Relaxed surfaces of CdOHCl (P-3m1)

Miller indices refer to the conventional cell with roughly a = 3.6 Å, c = 10.5 Å. A slab's termination, or an adsorbate's site, needn't be the most stable one. Unless it was free, the lattice is the bulk crystal's, which may come from another functional.

A (11-20) slab (14 Cd, 14 Cl, 14 H and 14 O atoms), relaxed in r2SCAN+rVV10 with the first 24 atoms held:
56
Lattice="6.3186 0 0 0 10.472 0 0 0 25.3241" pbc="T T F"
H 5.265 0.196 10.838
O 5.265 1.163 10.838
Cd 3.159 2.207 10.838
Cl 1.053 3.73 10.838
Cl 5.265 6.742 10.838
Cd 3.159 8.265 10.838
O 1.053 9.309 10.838
H 1.053 10.276 10.838
H 2.106 0.196 12.662
O 2.106 1.163 12.662
Cd 0 2.207 12.662
Cl 4.212 3.73 12.662
Cl 2.106 6.742 12.662
Cd 0 8.265 12.662
O 4.212 9.309 12.662
H 4.212 10.276 12.662
H 5.265 0.196 14.486
O 5.265 1.163 14.486
Cd 3.159 2.207 14.486
Cl 1.053 3.73 14.486
Cl 5.265 6.742 14.486
Cd 3.159 8.265 14.486
O 1.053 9.309 14.486
H 1.053 10.276 14.486
Cl 0.972 2.788 6.438
Cl 5.346 7.684 6.438
H 5.278 0.767 6.823
H 1.04 9.705 6.823
Cd 3.063 2.195 7.451
Cd 3.255 8.276 7.451
O 4.812 0.967 7.641
O 1.507 9.505 7.641
H 1.917 0.328 8.815
H 4.401 10.144 8.815
Cl 4.267 3.862 8.923
Cl 2.052 6.61 8.923
Cd 6.259 2.169 8.982
Cd 0.059 8.303 8.982
O 1.972 1.232 9.192
O 4.346 9.24 9.192
O 1.972 1.232 16.133
O 4.346 9.24 16.133
Cd 6.259 2.169 16.342
Cd 0.059 8.303 16.342
Cl 4.267 3.862 16.402
Cl 2.052 6.61 16.402
H 1.917 0.328 16.509
H 4.401 10.144 16.509
O 4.812 0.967 17.683
O 1.507 9.505 17.683
Cd 3.063 2.195 17.873
Cd 3.255 8.276 17.873
H 5.278 0.767 18.501
H 1.04 9.705 18.501
Cl 0.972 2.788 18.886
Cl 5.346 7.684 18.886

A (11-20) slab (20 Cd, 20 Cl, 20 H and 20 O atoms), relaxed in r2SCAN+rVV10 with the first 32 atoms held:
80
Lattice="6.3186 0 0 0 10.472 0 0 0 30.7961" pbc="T T F"
H 2.106 0.196 12.662
O 2.106 1.163 12.662
Cd 0 2.207 12.662
Cl 4.212 3.73 12.662
Cl 2.106 6.742 12.662
Cd 0 8.265 12.662
O 4.212 9.309 12.662
H 4.212 10.276 12.662
H 5.265 0.196 14.486
O 5.265 1.163 14.486
Cd 3.159 2.207 14.486
Cl 1.053 3.73 14.486
Cl 5.265 6.742 14.486
Cd 3.159 8.265 14.486
O 1.053 9.309 14.486
H 1.053 10.276 14.486
H 2.106 0.196 16.31
O 2.106 1.163 16.31
Cd 0 2.207 16.31
Cl 4.212 3.73 16.31
Cl 2.106 6.742 16.31
Cd 0 8.265 16.31
O 4.212 9.309 16.31
H 4.212 10.276 16.31
H 5.265 0.196 18.134
O 5.265 1.163 18.134
Cd 3.159 2.207 18.134
Cl 1.053 3.73 18.134
Cl 5.265 6.742 18.134
Cd 3.159 8.265 18.134
O 1.053 9.309 18.134
H 1.053 10.276 18.134
Cl 0.93 2.693 6.428
Cl 5.389 7.779 6.428
H 5.233 0.741 6.851
H 1.085 9.731 6.851
Cd 3.013 2.17 7.495
Cd 3.306 8.302 7.495
O 4.77 0.944 7.671
O 1.548 9.528 7.671
H 1.888 0.321 8.815
H 4.431 10.151 8.815
Cl 4.227 3.869 8.889
Cl 2.091 6.603 8.889
Cd 6.221 2.18 8.979
Cd 0.098 8.292 8.979
O 1.921 1.203 9.249
O 4.398 9.269 9.249
H 5.146 0.271 10.745
H 1.173 10.201 10.745
Cl 1.028 3.751 10.757
Cl 5.291 6.721 10.757
O 5.201 1.23 10.876
Cd 3.139 2.219 10.878
Cd 3.18 8.253 10.878
O 1.117 9.242 10.876
O 2.042 1.23 19.921
Cd 6.298 2.219 19.918
Cd 0.02 8.253 19.918
O 4.277 9.242 19.921
Cl 4.187 3.751 20.04
Cl 2.131 6.721 20.04
H 1.987 0.271 20.051
H 4.332 10.201 20.051
O 5.08 1.203 21.547
O 1.239 9.269 21.547
Cd 3.061 2.18 21.817
Cd 3.257 8.292 21.817
Cl 1.068 3.869 21.907
Cl 5.25 6.603 21.907
H 5.047 0.321 21.982
H 1.272 10.151 21.982
O 1.611 0.944 23.125
O 4.708 9.528 23.125
Cd 6.172 2.17 23.301
Cd 0.147 8.302 23.301
H 2.074 0.741 23.945
H 4.244 9.731 23.945
Cl 4.089 2.693 24.368
Cl 2.23 7.779 24.368
